Relaxed surfaces of SrBe4O5 (C2)

Miller indices refer to the conventional cell with roughly a = 4.6 Å, b = 8.0 Å, c = 15.9 Å, beta = 95.5°. A slab's termination, or an adsorbate's site, needn't be the most stable one. Unless it was free, the lattice is the bulk crystal's, which may come from another functional.

A (001) slab (12 Be, 15 O and 3 Sr atoms), relaxed in r2SCAN:
30
Lattice="4.6029 0 0 -2.2984 3.9879 0 0 0 29.7169" pbc="T T F"
Be 2.303 1.33 7.844
Be 0.001 0.001 8.078
O 3.067 0.033 8.159
O 0.798 1.316 8.159
O 3.045 2.641 8.159
Be 0.003 2.659 8.689
O 0.003 2.66 10.372
Sr 2.304 1.33 10.468
Be 0.003 2.659 11.969
Be 0.001 0 12.629
O 0.77 1.333 12.63
O -1.529 2.656 12.632
O 0.767 3.987 12.631
Be 2.303 1.33 13.272
O 2.302 1.33 14.858
Sr 0.002 2.659 14.858
Be 2.302 1.329 16.445
O -0.767 1.333 17.086
O 1.534 2.655 17.087
O -0.76 3.986 17.085
Be 2.304 3.987 17.088
Be 0.002 2.658 17.748
Sr 2.302 1.328 19.248
O 0.001 2.657 19.345
Be 0.002 2.658 21.028
O 1.537 0.031 21.558
O 3.808 1.314 21.558
O 1.563 2.64 21.558
Be 2.304 3.987 21.639
Be 2.302 1.328 21.873

A (001) slab with F added as an adsorbate (36 Be, 1 F, 45 O and 9 Sr atoms, net moment 1 μB), relaxed in r2SCAN with the first 66 atoms held:
91
Lattice="-6.9013 3.9879 0 -0.006 -7.9759 0 0 0 29.7169" pbc="T T F"
Be -2.306 -6.646 6.594
Be -4.604 -2.658 6.594
Be -6.902 1.33 6.594
Be -6.906 -3.987 6.828
Be -2.303 -3.987 6.828
Be -4.602 0.001 6.828
O -1.564 -5.335 6.909
O -3.84 -3.955 6.909
O -6.109 -2.672 6.909
O -1.507 -2.672 6.909
O -3.863 -1.347 6.909
O -6.139 0.033 6.909
O -1.536 0.033 6.909
O -3.805 1.316 6.909
O -6.161 2.641 6.909
Be -4.606 -5.316 7.439
Be -6.905 -1.328 7.439
Be -2.302 -1.328 7.439
O -4.606 -5.316 9.122
O -6.905 -1.328 9.122
O -2.302 -1.328 9.122
Sr -2.305 -6.645 9.218
Sr -4.603 -2.658 9.218
Sr -6.902 1.33 9.218
Be -4.606 -5.316 10.719
Be -0.003 -5.316 10.719
Be -2.302 -1.328 10.719
O -1.535 -5.32 11.382
Be -6.907 -3.987 11.379
O -3.842 -3.989 11.381
Be -2.304 -3.987 11.379
O -6.137 -2.654 11.38
O -1.534 -2.654 11.38
O -3.833 -1.332 11.382
O -6.141 -0.001 11.381
Be -4.602 0 11.379
O -1.538 -0.001 11.381
O -3.833 1.333 11.38
O -6.132 2.656 11.382
Be -4.604 -2.658 12.022
Be -0.002 -2.658 12.022
Be -2.3 1.33 12.022
Sr -0.004 -5.317 13.608
O -4.605 -2.658 13.608
O -0.002 -2.658 13.608
Sr -2.302 -1.329 13.608
O -2.301 1.33 13.608
Sr -4.601 2.659 13.608
Be -4.605 -2.659 15.195
Be -0.002 -2.659 15.195
Be -2.3 1.329 15.195
O -0.773 -6.643 15.836
O -3.075 -5.321 15.837
O -5.369 -3.99 15.835
Be -2.304 -3.989 15.838
O -0.766 -3.99 15.835
O -3.072 -2.655 15.836
O -5.374 -1.333 15.837
O -0.771 -1.333 15.837
Be -4.603 -0.001 15.838
O -3.064 -0.002 15.835
Be 0 -0.001 15.838
O -5.37 1.333 15.836
Be -0.004 -5.318 16.498
Be -2.303 -1.33 16.498
Be -4.601 2.658 16.498
Sr -0.009 -2.601 18.021
Sr -2.369 1.289 18.011
O -0.053 -5.28 18.105
Sr -4.544 -2.736 18.06
O -2.291 -1.305 18.084
O -4.607 2.627 18.092
Be -4.646 -5.291 19.804
Be -0.13 -5.292 19.788
Be -2.337 -1.324 19.779
O -5.422 -1.269 19.98
O -3.144 -2.665 20.222
O -0.852 -6.64 20.303
O -3.088 -5.32 20.325
O -5.41 -3.927 20.253
O -0.819 -3.932 20.32
O -0.785 -1.322 20.322
O -3.115 0.051 20.28
O -5.447 1.35 20.336
Be -0.034 -7.952 20.4
Be -2.358 -3.963 20.394
Be -4.641 0.052 20.36
Be -2.35 1.343 20.645
Be -0.055 -2.632 20.658
Be -4.618 -2.67 20.824
F -4.911 -1.982 22.112

A (001) slab with F added as an adsorbate (36 Be, 1 F, 45 O and 9 Sr atoms, net moment 1 μB), relaxed in r2SCAN with the first 66 atoms held:
91
Lattice="-6.9013 3.9879 0 -0.006 -7.9759 0 0 0 29.7169" pbc="T T F"
Be -2.306 -6.646 6.594
Be -4.604 -2.658 6.594
Be -6.902 1.33 6.594
Be -6.906 -3.987 6.828
Be -2.303 -3.987 6.828
Be -4.602 0.001 6.828
O -1.564 -5.335 6.909
O -3.84 -3.955 6.909
O -6.109 -2.672 6.909
O -1.507 -2.672 6.909
O -3.863 -1.347 6.909
O -6.139 0.033 6.909
O -1.536 0.033 6.909
O -3.805 1.316 6.909
O -6.161 2.641 6.909
Be -4.606 -5.316 7.439
Be -6.905 -1.328 7.439
Be -2.302 -1.328 7.439
O -4.606 -5.316 9.122
O -6.905 -1.328 9.122
O -2.302 -1.328 9.122
Sr -2.305 -6.645 9.218
Sr -4.603 -2.658 9.218
Sr -6.902 1.33 9.218
Be -4.606 -5.316 10.719
Be -0.003 -5.316 10.719
Be -2.302 -1.328 10.719
O -1.535 -5.32 11.382
Be -6.907 -3.987 11.379
O -3.842 -3.989 11.381
Be -2.304 -3.987 11.379
O -6.137 -2.654 11.38
O -1.534 -2.654 11.38
O -3.833 -1.332 11.382
O -6.141 -0.001 11.381
Be -4.602 0 11.379
O -1.538 -0.001 11.381
O -3.833 1.333 11.38
O -6.132 2.656 11.382
Be -4.604 -2.658 12.022
Be -0.002 -2.658 12.022
Be -2.3 1.33 12.022
Sr -0.004 -5.317 13.608
O -4.605 -2.658 13.608
O -0.002 -2.658 13.608
Sr -2.302 -1.329 13.608
O -2.301 1.33 13.608
Sr -4.601 2.659 13.608
Be -4.605 -2.659 15.195
Be -0.002 -2.659 15.195
Be -2.3 1.329 15.195
O -0.773 -6.643 15.836
O -3.075 -5.321 15.837
O -5.369 -3.99 15.835
Be -2.304 -3.989 15.838
O -0.766 -3.99 15.835
O -3.072 -2.655 15.836
O -5.374 -1.333 15.837
O -0.771 -1.333 15.837
Be -4.603 -0.001 15.838
O -3.064 -0.002 15.835
Be 0 -0.001 15.838
O -5.37 1.333 15.836
Be -0.004 -5.318 16.498
Be -2.303 -1.33 16.498
Be -4.601 2.658 16.498
Sr -0.189 -2.705 18.04
O -4.721 -5.234 18.103
Sr -4.533 -2.543 18.056
O -6.88 -1.316 18.104
O -2.31 -1.345 18.064
Sr -2.168 1.163 18.074
Be -0.016 -5.271 19.784
O -3.133 -5.229 19.781
Be -4.73 2.722 19.777
O -0.841 -6.61 20.299
O -0.796 -3.895 20.307
O -5.438 1.377 20.328
O -5.415 -3.899 20.351
O -5.339 -1.292 20.355
Be -0.05 -7.903 20.541
Be -4.628 0.072 20.543
Be -2.349 -1.274 20.638
Be -2.33 -4.04 20.678
Be -0.031 -2.631 20.737
O -0.782 -1.279 20.735
O -3.092 0.129 20.738
Be -4.651 -2.618 20.773
O -3.112 -2.647 20.805
Be -2.309 -6.46 20.869
F -2.429 -5.262 21.899

A (001) slab with F added as an adsorbate (36 Be, 1 F, 45 O and 9 Sr atoms, net moment 1 μB), relaxed in HSE06+D4 with the first 66 atoms held:
91
Lattice="-6.9013 3.9879 0 -0.006 -7.9759 0 0 0 29.7169" pbc="T T F"
Be -2.306 -6.646 6.594
Be -4.604 -2.658 6.594
Be -6.902 1.33 6.594
Be -6.906 -3.987 6.828
Be -2.303 -3.987 6.828
Be -4.602 0.001 6.828
O -1.564 -5.335 6.909
O -3.84 -3.955 6.909
O -6.109 -2.672 6.909
O -1.507 -2.672 6.909
O -3.863 -1.347 6.909
O -6.139 0.033 6.909
O -1.536 0.033 6.909
O -3.805 1.316 6.909
O -6.161 2.641 6.909
Be -4.606 -5.316 7.439
Be -6.905 -1.328 7.439
Be -2.302 -1.328 7.439
O -4.606 -5.316 9.122
O -6.905 -1.328 9.122
O -2.302 -1.328 9.122
Sr -2.305 -6.645 9.218
Sr -4.603 -2.658 9.218
Sr -6.902 1.33 9.218
Be -4.606 -5.316 10.719
Be -0.003 -5.316 10.719
Be -2.302 -1.328 10.719
O -1.535 -5.32 11.382
Be -6.907 -3.987 11.379
O -3.842 -3.989 11.381
Be -2.304 -3.987 11.379
O -6.137 -2.654 11.38
O -1.534 -2.654 11.38
O -3.833 -1.332 11.382
O -6.141 -0.001 11.381
Be -4.602 0 11.379
O -1.538 -0.001 11.381
O -3.833 1.333 11.38
O -6.132 2.656 11.382
Be -4.604 -2.658 12.022
Be -0.002 -2.658 12.022
Be -2.3 1.33 12.022
Sr -0.004 -5.317 13.608
O -4.605 -2.658 13.608
O -0.002 -2.658 13.608
Sr -2.302 -1.329 13.608
O -2.301 1.33 13.608
Sr -4.601 2.659 13.608
Be -4.605 -2.659 15.195
Be -0.002 -2.659 15.195
Be -2.3 1.329 15.195
O -0.773 -6.643 15.836
O -3.075 -5.321 15.837
O -5.369 -3.99 15.835
Be -2.304 -3.989 15.838
O -0.766 -3.99 15.835
O -3.072 -2.655 15.836
O -5.374 -1.333 15.837
O -0.771 -1.333 15.837
Be -4.603 -0.001 15.838
O -3.064 -0.002 15.835
Be 0 -0.001 15.838
O -5.37 1.333 15.836
Be -0.004 -5.318 16.498
Be -2.303 -1.33 16.498
Be -4.601 2.658 16.498
Sr -4.528 -2.747 18.044
Sr -0.008 -2.599 18
Sr -2.377 1.283 17.986
O -0.071 -5.258 18.094
O -2.286 -1.314 18.07
O -4.605 2.626 18.079
Be -2.339 -1.323 19.749
Be -0.151 -5.287 19.757
O -5.44 -1.24 19.836
Be -4.643 2.683 19.771
O -5.412 -3.929 20.227
O -3.143 -2.672 20.193
O -3.126 0.054 20.228
O -0.858 -6.642 20.264
O -3.088 -5.32 20.293
O -0.822 -3.93 20.304
O -0.786 -1.318 20.295
Be -4.652 0.059 20.29
O -5.454 1.353 20.3
Be -0.036 -7.95 20.371
Be -2.356 -3.968 20.367
Be -0.058 -2.629 20.626
Be -2.356 1.339 20.604
Be -4.592 -2.72 20.829
F -4.913 -1.961 22.038

A (001) slab (36 Be, 45 O and 9 Sr atoms), relaxed in HSE06+D4 with the first 66 atoms held:
90
Lattice="-6.9013 3.9879 0 -0.006 -7.9759 0 0 0 29.7169" pbc="T T F"
Be -2.306 -6.646 6.594
Be -4.604 -2.658 6.594
Be -6.902 1.33 6.594
Be -6.906 -3.987 6.828
Be -2.303 -3.987 6.828
Be -4.602 0.001 6.828
O -1.564 -5.335 6.909
O -3.84 -3.955 6.909
O -6.109 -2.672 6.909
O -1.507 -2.672 6.909
O -3.863 -1.347 6.909
O -6.139 0.033 6.909
O -1.536 0.033 6.909
O -3.805 1.316 6.909
O -6.161 2.641 6.909
Be -4.606 -5.316 7.439
Be -6.905 -1.328 7.439
Be -2.302 -1.328 7.439
O -4.606 -5.316 9.122
O -6.905 -1.328 9.122
O -2.302 -1.328 9.122
Sr -2.305 -6.645 9.218
Sr -4.603 -2.658 9.218
Sr -6.902 1.33 9.218
Be -4.606 -5.316 10.719
Be -0.003 -5.316 10.719
Be -2.302 -1.328 10.719
O -1.535 -5.32 11.382
Be -6.907 -3.987 11.379
O -3.842 -3.989 11.381
Be -2.304 -3.987 11.379
O -6.137 -2.654 11.38
O -1.534 -2.654 11.38
O -3.833 -1.332 11.382
O -6.141 -0.001 11.381
Be -4.602 0 11.379
O -1.538 -0.001 11.381
O -3.833 1.333 11.38
O -6.132 2.656 11.382
Be -4.604 -2.658 12.022
Be -0.002 -2.658 12.022
Be -2.3 1.33 12.022
Sr -0.004 -5.317 13.608
O -4.605 -2.658 13.608
O -0.002 -2.658 13.608
Sr -2.302 -1.329 13.608
O -2.301 1.33 13.608
Sr -4.601 2.659 13.608
Be -4.605 -2.659 15.195
Be -0.002 -2.659 15.195
Be -2.3 1.329 15.195
O -0.773 -6.643 15.836
O -3.075 -5.321 15.837
O -5.369 -3.99 15.835
Be -2.304 -3.989 15.838
O -0.766 -3.99 15.835
O -3.072 -2.655 15.836
O -5.374 -1.333 15.837
O -0.771 -1.333 15.837
Be -4.603 -0.001 15.838
O -3.064 -0.002 15.835
Be 0 -0.001 15.838
O -5.37 1.333 15.836
Be -0.004 -5.318 16.498
Be -2.303 -1.33 16.498
Be -4.601 2.658 16.498
Sr -4.605 -2.66 17.985
Sr -0.002 -2.66 17.985
Sr -2.301 1.328 17.985
O -0.005 -5.318 18.088
O -2.304 -1.331 18.088
O -4.602 2.657 18.088
Be -0.005 -5.318 19.765
Be -2.303 -1.33 19.765
Be -4.602 2.658 19.765
O -0.802 -6.664 20.291
O -3.044 -5.335 20.291
O -5.373 -3.955 20.291
O -0.77 -3.955 20.291
O -3.101 -2.676 20.291
O -5.343 -1.347 20.291
O -0.74 -1.347 20.291
O -3.068 0.033 20.291
O -5.399 1.312 20.291
Be -2.305 -3.989 20.374
Be -4.603 -0.001 20.374
Be -0.001 -0.001 20.374
Be -4.606 -2.66 20.601
Be -0.003 -2.66 20.601
Be -2.301 1.328 20.601
